Relaxed point defects in W3O8Zn3 (P213)

Each is one defect in a periodic cell, named by the atoms that it adds and removes. Nearby atoms may have rearranged, and its site needn't be the most stable one. Unless it was free, the lattice is the bulk crystal's, which may come from another functional.

One O vacancy (O63W24Zn24, charge -3, atomic moments summing to 0.9 μB), loosely relaxed in r2SCAN:
111
Lattice="8.5278 8.5278 0 8.5278 0 -8.5278 0 8.5278 -8.5278" pbc="T T T"
Zn 8.594 8.61 -16.949
Zn 10.459 10.467 -15.122
Zn 14.78 14.322 -14.469
O 11.607 11.648 -14.145
Zn 9.69 7.246 -14.042
O 9.482 9.323 -13.928
W 11.832 13.695 -13.89
W 13.637 11.869 -13.806
O 7.645 7.393 -13.704
W 7.461 9.446 -13.549
O 13.289 15.012 -13.32
Zn 16.854 12.926 -12.927
Zn 12.725 8.419 -12.709
W 11.79 11.897 -12.099
O 9.65 7.579 -11.988
W 9.306 9.591 -11.875
O 11.47 9.793 -11.91
O 9.643 11.729 -11.753
O 11.726 13.869 -11.82
W 7.571 7.779 -11.717
O 13.783 12.112 -11.698
Zn 13.952 14.171 -11.632
O 7.566 5.646 -11.537
O 7.296 9.816 -11.53
O 5.626 7.656 -11.232
Zn 10.886 6.624 -10.882
Zn 10.896 15.243 -10.839
Zn 14.658 10.916 -10.474
Zn 6.159 10.87 -10.423
O 11.592 11.867 -9.932
O 9.762 5.516 -9.801
Zn 3.045 9.759 -9.803
Zn 11.573 9.764 -9.817
O 9.484 9.915 -9.777
O 9.788 14.084 -9.781
W 9.449 3.493 -9.593
O 3.35 7.74 -9.598
O 11.859 7.68 -9.624
W 9.501 12.045 -9.608
W 7.74 5.309 -9.478
O 5.617 5.496 -9.452
O 7.501 7.44 -9.53
O 13.621 9.638 -9.497
W 7.769 13.844 -9.465
O 5.097 9.642 -9.422
O 7.447 11.83 -9.364
O 7.397 3.298 -9.35
W 13.861 7.572 -9.268
W 5.361 7.59 -9.235
Zn 4.346 12.695 -8.599
Zn 12.881 12.7 -8.627
Zn 8.64 8.646 -8.441
W 9.553 5.197 -7.772
O 11.66 9.512 -7.803
W 9.576 13.738 -7.773
O 3.167 9.48 -7.689
O 9.323 3.132 -7.587
O 1.367 7.296 -7.594
O 9.829 7.28 -7.625
O 9.359 11.681 -7.604
O 11.661 5.317 -7.508
W 3.512 7.475 -7.548
W 11.938 7.466 -7.517
W 13.7 9.252 -7.485
O 7.546 5.055 -7.426
O 3.193 5.339 -7.445
W 5.217 9.284 -7.419
O 7.588 13.617 -7.436
O 5.183 2.891 -7.3
Zn 7.265 2.991 -7.284
O 14.037 7.221 -7.261
O 5.234 11.41 -7.319
Zn 7.312 11.558 -7.294
O 7.284 0.913 -7.154
O 5.526 7.253 -7.199
O 7.317 9.45 -7.166
Zn 10.443 10.405 -6.655
Zn 6.671 6.158 -6.121
O 9.719 5.155 -5.665
O 1.223 5.178 -5.633
O 2.997 2.99 -5.537
O 3.304 7.144 -5.471
Zn 10.09 7.366 -5.482
O 9.462 9.378 -5.37
O 5.363 1.105 -5.308
W 3.311 5.014 -5.315
O 5.393 9.519 -5.327
O 7.156 3.043 -5.197
W 5.021 3.197 -5.206
O 7.804 7.389 -5.209
O 7.23 11.466 -5.225
O 5.367 5.207 -5.063
W 7.475 9.427 -5.032
Zn 12.447 8.276 -4.864
Zn 8.446 4.356 -4.364
W 3.188 3.294 -3.509
O 9.651 7.599 -3.448
O 2.855 1.249 -3.344
O 3.434 5.354 -3.31
W 9.274 9.595 -3.317
O 1.038 3.208 -3.203
W 7.599 7.746 -3.218
O 5.192 3.426 -3.15
Zn 5.495 5.493 -2.998
O 7.591 5.609 -3.043
O 7.235 9.766 -3.011
O 5.505 7.565 -2.9
O 3.018 3.317 -1.367
O 0.921 1.357 -1.22
O 7.475 7.424 -1.078
O 5.625 5.446 -0.928

One O vacancy (O63W24Zn24, charge -5, atomic moments summing to 0.9 μB), loosely relaxed in r2SCAN:
111
Lattice="8.5278 8.5278 0 8.5278 0 -8.5278 0 8.5278 -8.5278" pbc="T T T"
Zn 8.588 8.612 -16.949
Zn 10.466 10.475 -15.114
Zn 14.726 14.338 -14.474
O 11.635 11.635 -14.157
Zn 9.688 7.252 -14.038
O 9.488 9.329 -13.915
W 11.905 13.692 -13.944
W 13.65 11.932 -13.803
O 7.656 7.405 -13.703
W 7.459 9.452 -13.539
O 13.303 15.158 -13.347
Zn 16.811 12.959 -12.952
Zn 12.72 8.42 -12.693
W 11.76 11.864 -12.083
O 9.637 7.568 -11.978
W 9.297 9.586 -11.86
O 11.433 9.719 -11.891
O 11.792 13.883 -11.865
W 7.563 7.779 -11.712
O 9.597 11.709 -11.725
O 13.779 12.124 -11.707
Zn 13.933 14.172 -11.731
O 7.562 5.654 -11.525
O 7.279 9.815 -11.517
O 5.633 7.642 -11.206
Zn 10.894 6.642 -10.86
Zn 10.928 15.208 -10.867
Zn 14.647 10.935 -10.499
Zn 6.146 10.873 -10.408
O 11.576 11.865 -9.923
O 9.759 5.518 -9.808
Zn 11.568 9.74 -9.812
Zn 3.042 9.757 -9.799
O 9.473 9.907 -9.76
O 9.8 14.073 -9.786
W 9.441 3.498 -9.6
O 3.344 7.73 -9.599
O 11.859 7.663 -9.587
O 13.584 9.676 -9.558
W 9.497 12.035 -9.598
W 7.739 5.305 -9.474
O 7.499 7.436 -9.513
W 7.775 13.846 -9.462
O 5.619 5.492 -9.444
O 5.091 9.631 -9.42
O 7.446 11.827 -9.36
O 7.392 3.29 -9.347
W 13.862 7.602 -9.257
W 5.359 7.576 -9.224
Zn 4.37 12.694 -8.591
Zn 12.882 12.697 -8.641
Zn 8.646 8.635 -8.426
W 9.556 5.194 -7.772
O 11.688 9.504 -7.804
W 9.58 13.731 -7.773
O 3.162 9.473 -7.689
O 9.325 3.129 -7.592
O 11.639 5.279 -7.567
O 1.365 7.292 -7.594
O 9.82 7.275 -7.617
O 9.363 11.67 -7.591
W 11.935 7.434 -7.455
W 3.509 7.468 -7.546
W 13.731 9.263 -7.533
O 7.537 5.046 -7.422
O 3.196 5.335 -7.443
W 5.214 9.273 -7.41
O 7.595 13.61 -7.439
O 5.188 2.916 -7.302
Zn 7.266 2.988 -7.281
O 14.088 7.26 -7.271
O 5.245 11.38 -7.341
Zn 7.304 11.562 -7.286
O 5.519 7.236 -7.186
O 7.314 9.441 -7.161
O 7.326 0.928 -7.135
Zn 10.467 10.369 -6.653
Zn 6.677 6.144 -6.111
O 9.7 5.141 -5.675
O 1.221 5.183 -5.635
O 2.992 2.994 -5.537
O 3.295 7.144 -5.469
Zn 10.121 7.326 -5.462
O 9.447 9.379 -5.371
O 5.377 1.145 -5.306
W 3.307 5.017 -5.309
O 5.394 9.479 -5.323
O 7.156 3.054 -5.189
W 5.02 3.203 -5.202
O 7.8 7.385 -5.205
O 7.239 11.461 -5.224
O 5.361 5.216 -5.051
W 7.466 9.42 -5.024
Zn 12.396 8.358 -4.931
Zn 8.467 4.358 -4.369
W 3.177 3.305 -3.508
O 9.659 7.593 -3.443
O 2.847 1.27 -3.331
O 3.43 5.365 -3.303
W 9.27 9.597 -3.319
O 1.027 3.215 -3.211
W 7.607 7.744 -3.213
O 5.185 3.43 -3.143
Zn 5.494 5.498 -2.982
O 7.596 5.603 -3.046
O 7.237 9.762 -3.002
O 5.511 7.56 -2.906
O 3.014 3.317 -1.369
O 0.922 1.358 -1.217
O 7.496 7.414 -1.088
O 5.64 5.439 -0.925

One interstitial Zn atom (O64W24Zn25, charge +2), loosely relaxed in r2SCAN:
113
Lattice="8.5278 8.5278 0 8.5278 0 -8.5278 0 8.5278 -8.5278" pbc="T T T"
Zn 16.51 16.419 -15.947
Zn 10.374 10.414 -15.176
Zn 15.065 14.575 -14.635
O 11.506 11.483 -14.056
Zn 9.848 7.264 -13.884
O 9.418 9.323 -13.902
O 7.677 7.435 -13.824
W 11.819 13.51 -13.844
W 13.528 11.686 -13.736
O 13.858 13.675 -13.556
W 7.42 9.512 -13.506
Zn 16.956 12.885 -12.882
Zn 12.714 8.438 -12.667
Zn 12.675 16.967 -12.708
W 11.713 11.793 -12.033
O 9.591 7.568 -11.933
O 11.39 9.716 -11.852
W 9.258 9.572 -11.827
O 11.992 13.824 -11.848
W 7.536 7.753 -11.736
O 9.575 11.694 -11.708
O 13.711 11.907 -11.687
O 7.567 5.638 -11.582
O 7.237 9.777 -11.496
Zn 14.025 13.982 -11.521
O 5.449 7.58 -11.427
Zn 10.931 15.084 -10.986
Zn 10.899 6.636 -10.863
Zn 6.138 10.926 -10.444
Zn 14.696 10.876 -10.398
O 11.533 11.838 -9.893
O 9.759 5.575 -9.779
Zn 11.524 9.758 -9.763
Zn 3.13 9.92 -9.791
O 9.434 9.881 -9.755
O 9.783 14.061 -9.795
O 3.226 7.733 -9.651
W 9.472 3.558 -9.586
O 7.407 7.472 -9.618
O 11.847 7.713 -9.61
W 9.463 12.008 -9.599
W 7.743 5.344 -9.471
O 5.598 5.495 -9.464
O 5.085 9.642 -9.486
W 7.752 13.814 -9.474
Zn 9.418 16.698 -9.481
O 13.574 9.643 -9.448
O 7.421 3.339 -9.347
W 5.285 7.584 -9.314
W 13.837 7.6 -9.25
O 7.414 11.831 -9.344
Zn 4.36 12.727 -8.597
Zn 12.854 12.699 -8.626
Zn 8.593 8.615 -8.439
W 9.565 5.23 -7.762
W 9.58 13.695 -7.772
O 1.3 7.321 -7.691
O 3.145 9.482 -7.725
O 11.648 9.463 -7.706
O 9.33 3.183 -7.595
O 9.883 7.317 -7.576
W 3.491 7.487 -7.593
W 12.02 7.465 -7.552
O 9.325 11.672 -7.592
O 3.15 5.364 -7.474
W 5.201 9.282 -7.483
O 7.562 5.1 -7.422
O 11.701 5.344 -7.441
W 13.679 9.32 -7.439
O 7.558 13.584 -7.402
O 5.166 2.914 -7.296
Zn 7.269 3.066 -7.288
O 5.498 7.257 -7.292
O 5.189 11.407 -7.3
Zn 7.267 11.524 -7.284
O 14.082 7.286 -7.227
O 7.282 9.441 -7.152
O 7.196 1.022 -7.074
Zn 10.431 10.449 -6.627
Zn 6.609 6.178 -6.169
O 1.209 5.234 -5.647
O 9.736 5.188 -5.628
O 2.988 3.039 -5.536
O 11.866 7.128 -5.482
O 3.329 7.193 -5.506
Zn 9.765 7.279 -5.542
O 9.438 9.389 -5.372
O 5.285 1.115 -5.309
W 3.317 5.054 -5.336
O 5.352 9.554 -5.34
O 7.138 3.056 -5.164
W 5.009 3.238 -5.211
O 7.67 7.447 -5.175
O 7.163 11.535 -5.191
O 5.362 5.239 -5.074
W 7.461 9.485 -5.017
Zn 8.43 4.363 -4.346
O 9.697 7.556 -3.558
W 3.193 3.369 -3.516
O 2.906 1.271 -3.352
O 3.446 5.422 -3.339
W 9.326 9.603 -3.342
O 1.076 3.204 -3.223
O 5.193 3.484 -3.164
W 7.609 7.782 -3.191
Zn 5.498 5.536 -3.013
O 7.598 5.658 -3.007
O 7.305 9.799 -2.979
O 5.537 7.626 -2.859
O 3.042 3.429 -1.381
O 1.051 1.497 -1.285
O 5.637 5.503 -0.916
O 7.47 7.441 -0.931

One interstitial Zn atom (O64W24Zn25, charge -2), loosely relaxed in r2SCAN:
113
Lattice="8.5278 8.5278 0 8.5278 0 -8.5278 0 8.5278 -8.5278" pbc="T T T"
Zn 10.412 10.352 -15.171
Zn 15.141 14.639 -14.732
O 11.495 11.51 -14.097
Zn 9.805 7.266 -13.992
O 9.433 9.344 -13.858
W 11.818 13.533 -13.873
O 7.677 7.427 -13.756
W 13.522 11.717 -13.765
O 13.866 13.728 -13.617
W 7.416 9.489 -13.514
Zn 16.921 12.862 -12.925
Zn 12.701 8.445 -12.711
Zn 12.662 16.936 -12.694
W 11.702 11.825 -12.059
O 9.609 7.57 -11.985
O 11.4 9.741 -11.884
O 11.934 13.881 -11.865
W 9.255 9.576 -11.836
W 7.558 7.761 -11.737
O 9.592 11.686 -11.736
O 13.71 11.963 -11.716
O 7.567 5.628 -11.593
Zn 14 14.021 -11.569
O 7.236 9.775 -11.488
O 5.467 7.572 -11.437
Zn 10.917 6.656 -10.926
Zn 10.849 15.118 -10.845
Zn 14.686 10.892 -10.461
Zn 6.172 10.918 -10.383
O 11.596 11.837 -9.958
O 9.78 5.608 -9.804
Zn 3.05 9.752 -9.784
Zn 11.535 9.784 -9.798
O 9.462 9.858 -9.763
W 9.493 3.589 -9.654
O 9.816 14.01 -9.694
O 7.46 7.449 -9.618
O 3.325 7.679 -9.623
O 11.815 7.739 -9.638
W 7.755 5.344 -9.504
O 5.636 5.46 -9.494
O 5.079 9.612 -9.488
O 13.588 9.665 -9.468
W 9.488 11.99 -9.537
O 7.438 3.325 -9.388
W 7.737 13.917 -9.377
W 5.342 7.56 -9.31
W 13.816 7.605 -9.292
O 7.427 11.877 -9.332
Zn 12.868 12.663 -8.657
Zn 4.358 12.704 -8.607
Zn 8.633 8.619 -8.445
Zn 8.766 0.979 -8.343
Zn 8.239 15.94 -7.881
W 9.577 5.229 -7.793
O 11.642 9.481 -7.754
O 3.181 9.415 -7.72
W 9.625 13.563 -7.692
O 9.344 3.17 -7.643
O 9.866 7.299 -7.591
W 3.57 7.397 -7.565
W 11.998 7.484 -7.588
O 7.571 5.09 -7.454
O 11.691 5.341 -7.468
W 5.223 9.255 -7.487
W 13.674 9.317 -7.451
O 9.296 11.514 -7.531
O 3.309 5.248 -7.401
O 1.627 7.035 -7.418
O 5.139 2.919 -7.283
Zn 7.209 3.129 -7.252
O 5.595 7.244 -7.292
O 5.162 11.396 -7.318
Zn 7.266 11.457 -7.303
O 7.601 13.395 -7.273
O 14.012 7.284 -7.245
O 7.3 9.427 -7.187
O 7.072 1.131 -7.004
Zn 10.459 10.389 -6.587
Zn 6.633 6.136 -6.144
O 9.727 5.172 -5.652
O 1.271 5.127 -5.557
O 3.013 2.984 -5.503
O 3.405 7.133 -5.456
O 11.835 7.137 -5.493
Zn 9.762 7.242 -5.501
O 9.475 9.275 -5.408
O 5.325 9.594 -5.364
O 5.256 1.082 -5.277
W 3.348 5.008 -5.304
W 5.024 3.194 -5.169
O 7.724 7.403 -5.246
O 7.109 11.543 -5.181
O 7.155 3.065 -5.138
O 5.396 5.198 -5.053
W 7.466 9.463 -5.059
Zn 8.43 4.363 -4.3
W 3.218 3.324 -3.492
O 2.895 1.228 -3.352
O 9.635 7.578 -3.447
W 9.292 9.6 -3.387
O 1.095 3.253 -3.257
O 3.463 5.371 -3.297
W 7.582 7.768 -3.239
O 5.223 3.46 -3.12
Zn 5.534 5.52 -2.991
O 7.605 5.632 -3.017
O 7.268 9.799 -3.035
O 5.436 7.613 -2.918
O 1.041 1.559 -1.432
O 3.051 3.371 -1.368
O 7.304 7.47 -1.292
O 5.6 5.505 -0.896

One interstitial Zn atom (O64W24Zn25, charge -4), loosely relaxed in r2SCAN:
113
Lattice="8.5278 8.5278 0 8.5278 0 -8.5278 0 8.5278 -8.5278" pbc="T T T"
Zn 8.656 8.65 -16.985
Zn 11.557 11.724 -16.255
Zn 9.879 9.962 -15.566
Zn 15.155 14.701 -14.708
O 11.519 11.505 -14.116
Zn 9.736 7.323 -14.04
O 9.411 9.368 -13.776
W 11.859 13.552 -13.838
O 7.67 7.442 -13.716
W 13.562 11.704 -13.714
O 13.921 13.715 -13.598
W 7.397 9.495 -13.477
Zn 16.933 12.904 -12.892
Zn 12.671 8.431 -12.674
Zn 12.69 16.957 -12.683
W 11.712 11.822 -12.052
O 9.592 7.582 -11.943
O 11.38 9.734 -11.853
W 9.222 9.582 -11.787
O 11.982 13.875 -11.828
W 7.54 7.768 -11.696
O 9.583 11.706 -11.711
O 13.719 11.951 -11.665
O 7.596 5.64 -11.581
Zn 14.056 14.003 -11.544
O 5.448 7.565 -11.407
O 7.193 9.802 -11.436
Zn 10.875 6.595 -10.89
Zn 10.931 15.179 -10.888
Zn 14.741 10.905 -10.418
Zn 6.023 10.971 -10.344
O 11.568 11.827 -9.919
Zn 11.549 9.761 -9.795
O 9.853 14.043 -9.792
O 9.81 5.545 -9.713
O 11.854 7.72 -9.669
Zn 3.032 9.823 -9.694
O 9.462 9.891 -9.716
W 9.577 3.465 -9.552
O 7.432 7.475 -9.609
O 3.313 7.724 -9.595
W 9.486 12.029 -9.589
O 5.625 5.441 -9.492
O 13.607 9.67 -9.478
W 7.829 13.882 -9.501
O 7.482 3.323 -9.373
W 7.772 5.34 -9.424
O 5.086 9.545 -9.418
O 7.464 11.871 -9.37
W 5.321 7.528 -9.269
W 13.867 7.627 -9.302
Zn 4.681 12.656 -9.034
Zn 12.887 12.673 -8.679
Zn 8.624 8.59 -8.434
O 11.665 9.48 -7.762
W 9.609 13.719 -7.759
W 9.493 5.246 -7.717
W 3.541 7.401 -7.554
O 9.913 7.367 -7.575
W 12.026 7.468 -7.603
O 3.267 9.402 -7.57
O 9.309 11.672 -7.591
O 3.219 5.263 -7.495
O 1.485 7.128 -7.529
W 13.711 9.309 -7.466
O 5.175 2.902 -7.358
O 9.166 3.279 -7.422
O 7.461 5.073 -7.372
W 5.27 9.19 -7.413
O 7.588 13.626 -7.448
Zn 7.223 3.03 -7.296
O 11.672 5.446 -7.342
O 5.562 7.172 -7.26
O 14.054 7.273 -7.277
Zn 7.279 11.551 -7.307
O 7.351 9.423 -7.159
O 5.322 11.234 -7.098
O 7.111 0.993 -7.004
Zn 10.398 10.396 -6.689
Zn 6.661 6.16 -6.083
O 2.997 3.022 -5.676
O 1.202 5.199 -5.643
O 9.744 5.237 -5.563
O 3.331 7.155 -5.464
O 11.889 7.165 -5.461
Zn 9.815 7.294 -5.502
W 3.306 5.039 -5.39
O 9.484 9.337 -5.414
O 5.254 1.096 -5.299
W 5.005 3.22 -5.273
O 5.357 9.52 -5.258
O 7.763 7.418 -5.216
O 7.166 11.558 -5.178
O 7.125 3.049 -5.132
O 5.343 5.225 -5.088
W 7.48 9.462 -5.034
Zn 8.442 4.337 -4.368
W 3.148 3.308 -3.632
O 2.898 1.226 -3.425
O 3.404 5.368 -3.377
O 9.669 7.595 -3.445
W 9.317 9.609 -3.367
O 1.031 3.184 -3.331
O 5.162 3.447 -3.256
W 7.614 7.787 -3.214
Zn 5.502 5.517 -3.074
O 7.635 5.65 -3.059
O 7.282 9.8 -3.016
O 5.507 7.625 -2.904
O 2.963 3.324 -1.713
O 1 1.414 -1.424
O 7.515 7.517 -1.087
O 5.773 5.649 -1.046

One interstitial Zn atom (O64W24Zn25, charge +1, atomic moments summing to 0.9 μB), loosely relaxed in r2SCAN:
113
Lattice="8.5278 8.5278 0 8.5278 0 -8.5278 0 8.5278 -8.5278" pbc="T T T"
Zn 16.495 16.413 -15.998
Zn 10.37 10.427 -15.193
Zn 15.072 14.579 -14.632
O 11.492 11.491 -14.058
Zn 9.838 7.272 -13.928
O 9.422 9.34 -13.908
O 7.68 7.447 -13.829
W 11.816 13.516 -13.84
W 13.52 11.691 -13.733
O 13.854 13.691 -13.556
W 7.422 9.516 -13.512
Zn 16.955 12.865 -12.883
Zn 12.731 8.431 -12.665
Zn 12.671 16.961 -12.707
O 9.592 7.571 -11.963
W 11.713 11.797 -12.035
O 11.392 9.716 -11.855
W 9.259 9.575 -11.838
O 11.989 13.829 -11.837
W 7.541 7.759 -11.745
O 9.575 11.694 -11.706
O 13.713 11.905 -11.685
O 7.567 5.642 -11.586
O 7.238 9.782 -11.499
Zn 14.023 13.984 -11.522
O 5.455 7.579 -11.43
Zn 10.911 15.092 -10.974
Zn 10.897 6.652 -10.886
Zn 6.135 10.925 -10.44
Zn 14.711 10.861 -10.41
O 11.539 11.832 -9.893
O 9.757 5.603 -9.786
Zn 11.527 9.757 -9.766
Zn 3.118 9.91 -9.788
O 9.438 9.871 -9.762
O 9.786 14.029 -9.788
W 9.472 3.577 -9.597
O 7.414 7.483 -9.627
O 3.253 7.721 -9.65
O 11.836 7.715 -9.616
W 9.461 11.998 -9.582
W 7.743 5.359 -9.475
O 5.599 5.496 -9.465
O 5.081 9.642 -9.481
O 13.575 9.642 -9.452
W 7.748 13.805 -9.463
Zn 9.415 16.704 -9.527
O 7.42 3.352 -9.358
W 5.291 7.585 -9.307
W 13.831 7.598 -9.253
O 7.41 11.819 -9.33
Zn 4.352 12.731 -8.595
Zn 12.857 12.698 -8.63
Zn 8.587 8.624 -8.438
W 9.561 5.245 -7.768
W 9.582 13.689 -7.767
O 1.309 7.309 -7.695
O 3.143 9.482 -7.725
O 11.646 9.471 -7.707
O 9.328 3.204 -7.601
O 9.88 7.331 -7.585
W 3.497 7.484 -7.597
W 12.016 7.472 -7.555
O 9.325 11.66 -7.572
O 3.157 5.357 -7.472
W 5.192 9.285 -7.474
O 7.556 5.106 -7.429
O 11.693 5.352 -7.442
W 13.676 9.322 -7.44
O 7.564 13.582 -7.397
O 5.166 2.918 -7.296
Zn 7.27 3.073 -7.298
O 5.501 7.258 -7.283
O 5.181 11.416 -7.302
Zn 7.267 11.524 -7.259
O 14.072 7.289 -7.224
O 7.275 9.442 -7.151
O 7.197 1.031 -7.08
Zn 10.419 10.425 -6.595
Zn 6.616 6.183 -6.157
O 1.217 5.227 -5.641
O 9.737 5.185 -5.638
Zn 9.741 7.293 -5.567
O 2.99 3.033 -5.535
O 11.869 7.129 -5.488
O 3.33 7.188 -5.508
O 5.299 9.576 -5.353
O 5.286 1.115 -5.31
W 3.319 5.048 -5.334
O 9.458 9.378 -5.339
O 7.142 3.06 -5.169
W 5.009 3.24 -5.207
O 7.679 7.408 -5.154
O 7.136 11.573 -5.186
O 5.363 5.241 -5.07
W 7.438 9.478 -5.023
Zn 8.436 4.371 -4.348
O 9.726 7.506 -3.613
W 3.194 3.368 -3.512
O 2.937 1.268 -3.337
O 3.445 5.42 -3.34
W 9.35 9.548 -3.297
O 1.086 3.21 -3.218
O 5.198 3.486 -3.162
W 7.668 7.763 -3.167
Zn 5.503 5.546 -3.014
O 7.601 5.625 -2.993
O 7.33 9.77 -2.958
O 5.544 7.62 -2.856
O 3.042 3.435 -1.378
O 1.056 1.55 -1.247
O 5.625 5.495 -0.912
O 7.415 7.414 -0.887

One interstitial Zn atom (O64W24Zn25, charge -3, atomic moments summing to 0.9 μB), loosely relaxed in r2SCAN:
113
Lattice="8.5278 8.5278 0 8.5278 0 -8.5278 0 8.5278 -8.5278" pbc="T T T"
Zn 8.638 8.612 -17.027
Zn 11.601 11.594 -16.179
Zn 9.822 9.867 -15.563
Zn 15.148 14.708 -14.703
O 11.526 11.496 -14.102
Zn 9.732 7.303 -14.028
O 9.415 9.357 -13.764
W 11.863 13.549 -13.842
O 7.667 7.446 -13.711
W 13.573 11.699 -13.706
O 13.92 13.713 -13.596
W 7.399 9.498 -13.482
Zn 16.939 12.904 -12.893
Zn 12.667 8.433 -12.677
Zn 12.686 16.956 -12.695
W 11.714 11.823 -12.047
O 9.586 7.584 -11.938
W 9.229 9.584 -11.784
O 11.386 9.742 -11.846
O 11.976 13.875 -11.836
W 7.534 7.767 -11.695
O 9.587 11.71 -11.712
O 13.715 11.955 -11.659
O 7.581 5.642 -11.592
Zn 14.042 14.011 -11.548
O 5.446 7.574 -11.405
O 7.2 9.802 -11.442
Zn 10.885 6.614 -10.898
Zn 10.921 15.174 -10.89
Zn 14.737 10.894 -10.426
Zn 6.043 10.962 -10.356
O 11.557 11.843 -9.915
O 9.816 5.531 -9.76
Zn 3.037 9.796 -9.77
Zn 11.542 9.779 -9.786
O 9.833 14.041 -9.797
O 11.845 7.739 -9.665
O 9.455 9.895 -9.715
W 9.536 3.49 -9.558
O 7.43 7.481 -9.596
O 3.311 7.729 -9.604
W 9.469 12.025 -9.59
W 7.758 5.356 -9.468
O 5.626 5.458 -9.487
O 13.6 9.674 -9.473
W 7.811 13.868 -9.498
O 7.463 3.329 -9.381
O 5.088 9.578 -9.42
W 5.32 7.545 -9.273
W 13.859 7.632 -9.298
O 7.423 11.868 -9.348
Zn 12.886 12.677 -8.67
Zn 8.63 8.595 -8.432
W 9.582 5.188 -7.755
O 11.665 9.5 -7.75
W 9.605 13.719 -7.762
O 9.897 7.335 -7.596
W 3.534 7.415 -7.562
W 12.022 7.492 -7.602
O 3.254 9.443 -7.593
O 9.311 11.672 -7.588
O 9.213 3.194 -7.457
O 3.227 5.276 -7.487
O 1.482 7.125 -7.534
W 13.717 9.319 -7.464
O 7.571 5.093 -7.409
O 11.688 5.495 -7.369
W 5.274 9.202 -7.416
O 7.589 13.632 -7.439
O 5.192 2.92 -7.337
Zn 7.243 3.039 -7.297
O 5.555 7.18 -7.264
O 14.048 7.282 -7.275
Zn 7.303 11.551 -7.274
O 7.348 9.414 -7.16
O 5.35 11.238 -7.1
O 7.115 0.999 -7.011
Zn 10.405 10.413 -6.668
Zn 6.677 6.141 -6.125
O 3.007 3.025 -5.646
O 1.211 5.196 -5.642
O 9.767 5.211 -5.595
O 3.329 7.159 -5.473
O 11.882 7.166 -5.466
Zn 9.806 7.281 -5.518
W 3.314 5.041 -5.38
O 9.483 9.332 -5.413
O 5.259 1.102 -5.295
O 5.356 9.525 -5.262
W 5.013 3.222 -5.248
O 7.758 7.406 -5.221
O 7.171 11.554 -5.162
O 7.134 3.057 -5.14
O 5.361 5.227 -5.096
W 7.479 9.454 -5.039
Zn 8.453 4.344 -4.374
W 3.154 3.323 -3.609
O 9.665 7.589 -3.455
O 2.902 1.23 -3.409
O 3.419 5.38 -3.372
W 9.314 9.603 -3.365
O 1.039 3.189 -3.321
O 5.17 3.462 -3.208
W 7.609 7.774 -3.22
Zn 5.512 5.533 -3.083
O 7.631 5.64 -3.058
O 7.28 9.788 -3.021
O 5.502 7.624 -2.9
O 2.956 3.328 -1.667
O 0.99 1.423 -1.418
O 7.491 7.491 -1.095
O 5.737 5.612 -1.039
Zn 4.555 4.245 -0.395

One interstitial W atom (O64W25Zn24, charge +2), loosely relaxed in r2SCAN:
113
Lattice="8.5278 8.5278 0 8.5278 0 -8.5278 0 8.5278 -8.5278" pbc="T T T"
Zn 8.578 8.628 -16.945
W 11.602 11.925 -16.579
Zn 10.154 10.337 -15.056
Zn 15.132 14.693 -14.695
O 11.527 11.547 -14.226
Zn 9.729 7.216 -13.962
O 9.425 9.221 -13.818
W 11.849 13.57 -13.82
O 7.661 7.391 -13.675
W 13.561 11.736 -13.712
O 13.901 13.741 -13.567
W 7.425 9.446 -13.511
Zn 16.949 12.892 -12.864
Zn 12.672 8.458 -12.707
Zn 12.715 16.943 -12.729
W 11.691 11.822 -12.048
O 9.58 7.557 -11.895
O 11.376 9.763 -11.875
W 9.24 9.56 -11.798
O 11.96 13.874 -11.841
W 7.536 7.749 -11.683
O 9.584 11.702 -11.722
O 13.686 11.968 -11.684
O 7.577 5.593 -11.493
O 7.22 9.771 -11.491
Zn 14.016 14.021 -11.51
O 5.452 7.577 -11.388
Zn 10.888 15.169 -10.944
Zn 10.864 6.589 -10.845
Zn 14.654 10.868 -10.47
Zn 6.128 10.896 -10.445
Zn 3.008 9.61 -9.946
O 11.55 11.859 -9.925
O 9.793 5.428 -9.765
Zn 11.506 9.774 -9.775
O 9.864 14.065 -9.787
O 11.85 7.737 -9.657
O 9.423 9.915 -9.727
W 9.428 3.378 -9.588
O 3.295 7.685 -9.62
W 9.481 12.052 -9.589
O 7.424 7.42 -9.54
O 5.078 9.62 -9.467
O 13.561 9.686 -9.464
W 7.854 13.931 -9.524
O 7.363 3.334 -9.405
W 7.759 5.283 -9.446
O 5.602 5.503 -9.424
O 7.372 11.939 -9.362
W 5.292 7.568 -9.255
W 13.866 7.669 -9.327
Zn 5.145 12.775 -8.832
Zn 12.842 12.716 -8.632
Zn 8.62 8.592 -8.422
O 3.139 9.737 -7.76
W 9.603 13.766 -7.77
W 9.626 5.157 -7.702
O 11.672 9.472 -7.719
O 1.355 7.347 -7.564
O 9.901 7.252 -7.611
W 3.45 7.53 -7.555
W 12.052 7.487 -7.609
O 9.342 11.719 -7.589
O 9.102 3.09 -7.517
O 3.193 5.406 -7.451
W 5.203 9.294 -7.452
W 13.729 9.312 -7.47
O 7.578 13.665 -7.472
O 7.6 5.167 -7.439
O 11.734 5.352 -7.432
O 5.164 2.922 -7.304
Zn 7.161 3.055 -7.268
O 14.069 7.285 -7.303
O 5.463 7.286 -7.225
O 7.281 9.455 -7.18
O 5.249 11.369 -7.199
Zn 7.367 11.553 -7.247
O 7.276 0.927 -7.123
Zn 10.423 10.441 -6.651
Zn 6.621 6.201 -6.162
O 2.994 3.033 -5.562
O 1.209 5.194 -5.634
O 9.763 5.191 -5.614
O 3.291 7.181 -5.475
O 11.872 7.153 -5.508
Zn 9.773 7.302 -5.532
O 9.461 9.354 -5.418
O 5.313 1.09 -5.34
W 3.307 5.054 -5.335
O 5.336 9.61 -5.318
O 7.132 3.03 -5.17
W 5.014 3.222 -5.215
O 7.721 7.443 -5.238
O 7.148 11.591 -5.186
O 5.362 5.225 -5.104
W 7.46 9.484 -5.049
Zn 8.42 4.343 -4.355
W 3.181 3.327 -3.552
O 9.645 7.604 -3.485
O 2.894 1.227 -3.412
W 9.282 9.6 -3.372
O 3.431 5.374 -3.329
O 1.032 3.173 -3.208
O 5.173 3.483 -3.155
W 7.592 7.792 -3.238
Zn 5.525 5.586 -3.128
O 7.655 5.669 -3.076
O 7.271 9.811 -3.031
O 5.498 7.667 -2.928
O 2.906 3.224 -1.478
O 0.921 1.308 -1.256
O 5.823 5.713 -1.114
O 7.5 7.539 -1.124
